Relaxed crystal structures

BaBeSi (P-6m2), relaxed in r2SCAN+rVV10:
{"group": "P-6m2", "cell": {"a": 4.107, "c": 4.922}, "sites": [["Ba", "1a", 0, 0, 0], ["Be", "1d", "1/3", "2/3", 0.5], ["Si", "1f", "2/3", "1/3", 0.5]]}

LiBa3Zn2Si3 (P-62m), relaxed in r2SCAN+rVV10:
{"group": "P-62m", "cell": {"a": 7.567, "c": 4.916}, "sites": [["Ba", "3f", 0.6691, 0, 0], ["Li", "1b", 0, 0, 0.5], ["Zn", "2d", "1/3", "2/3", 0.5], ["Si", "3g", 0.3463, 0, 0.5]]}

Ba4As3 (I-43d), relaxed in LDA:
{"group": "I-43d", "cell": {"a": 9.692}, "sites": [["Ba", "16c", 0.0723, 0.0723, 0.0723], ["As", "12a", 0.375, 0, 0.25]]}

Ba3Al3Ge2Si (P-62m), relaxed in r2SCAN+rVV10:
{"group": "P-62m", "cell": {"a": 7.494, "c": 5.169}, "sites": [["Ba", "3f", 0.6656, 0, 0], ["Si", "1b", 0, 0, 0.5], ["Ge", "2d", "1/3", "2/3", 0.5], ["Al", "3g", 0.3301, 0, 0.5]]}

BaSi2 (I41/amd), relaxed in r2SCAN+rVV10:
{"group": "I4_1/amd", "origin": 1, "cell": {"a": 4.653, "c": 14.122}, "sites": [["Ba", "4a", 0, 0, 0], ["Si", "8e", 0, 0, 0.4175]]}

Ba4Al4Ge3Si (P-6m2), relaxed in r2SCAN+rVV10:
{"group": "P-6m2", "cell": {"a": 8.658, "c": 5.172}, "sites": [["Ba", "1c", "1/3", "2/3", 0], ["Ba", "3j", 0.8335, 0.1665, 0], ["Si", "1b", 0, 0, 0.5], ["Ge", "3k", 0.4999, 0.5001, 0.5], ["Al", "1f", "2/3", "1/3", 0.5], ["Al", "3k", 0.1653, 0.8347, 0.5]]}

Ba4Al4Si3As (P-6m2), relaxed in r2SCAN+rVV10:
{"group": "P-6m2", "cell": {"a": 8.586, "c": 5.149}, "sites": [["Ba", "1c", "1/3", "2/3", 0], ["Ba", "3j", 0.8348, 0.1652, 0], ["As", "1b", 0, 0, 0.5], ["Si", "3k", 0.5013, 0.4987, 0.5], ["Al", "1f", "2/3", "1/3", 0.5], ["Al", "3k", 0.1706, 0.8294, 0.5]]}

Ba4Al4SnSi3 (P-6m2), relaxed in r2SCAN+rVV10:
{"group": "P-6m2", "cell": {"a": 8.764, "c": 5.181}, "sites": [["Ba", "1c", "1/3", "2/3", 0], ["Ba", "3j", 0.83, 0.17, 0], ["Sn", "1b", 0, 0, 0.5], ["Si", "3k", 0.5001, 0.4999, 0.5], ["Al", "1f", "2/3", "1/3", 0.5], ["Al", "3k", 0.1744, 0.8256, 0.5]]}

Ba4Al4Ge3Si (P63/mmc), relaxed in r2SCAN+rVV10:
{"group": "P6_3/mmc", "cell": {"a": 8.644, "c": 10.344}, "sites": [["Ba", "2a", 0, 0, 0], ["Ba", "6g", 0.5, 0, 0], ["Si", "2c", "1/3", "2/3", 0.25], ["Ge", "6h", 0.8335, 0.667, 0.25], ["Al", "2d", "2/3", "1/3", 0.25], ["Al", "6h", 0.1681, 0.3362, 0.25]]}

Ba4Al4Ge3Si (Pmm2), relaxed in r2SCAN+rVV10:
{"group": "Pmm2", "cell": {"a": 4.686, "b": 4.634, "c": 15.261}, "sites": [["Ba", "1a", 0, 0, 0], ["Ba", "1b", 0, 0.5, 0.2502], ["Ba", "1d", 0.5, 0.5, 0.5], ["Ba", "1c", 0.5, 0, 0.749], ["Al", "1a", 0, 0, 0.4201], ["Al", "1b", 0, 0.5, 0.6665], ["Al", "1d", 0.5, 0.5, 0.9172], ["Al", "1c", 0.5, 0, 0.1687], ["Si", "1a", 0, 0, 0.5837], ["Ge", "1b", 0, 0.5, 0.8331], ["Ge", "1d", 0.5, 0.5, 0.0835], ["Ge", "1c", 0.5, 0, 0.3351]]}
